Relaxed crystal structures

CoOsO4 (Cmmm), relaxed in r2SCAN:
{"group": "Cmmm", "cell": {"a": 6.122, "b": 6.215, "c": 3.04}, "sites": [["Co", "2a", 0, 0, 0], ["Os", "2c", 0.5, 0, 0.5], ["O", "4h", 0.1939, 0, 0.5], ["O", "4i", 0, 0.3017, 0]]}

FeOs2O6 (P42/mnm), relaxed in r2SCAN:
{"group": "P4_2/mnm", "cell": {"a": 4.608, "c": 9.04}, "sites": [["Fe", "2a", 0, 0, 0], ["Os", "4e", 0, 0, 0.3296], ["O", "4f", 0.3083, 0.3083, 0], ["O", "8j", 0.2954, 0.2954, 0.3295]]}
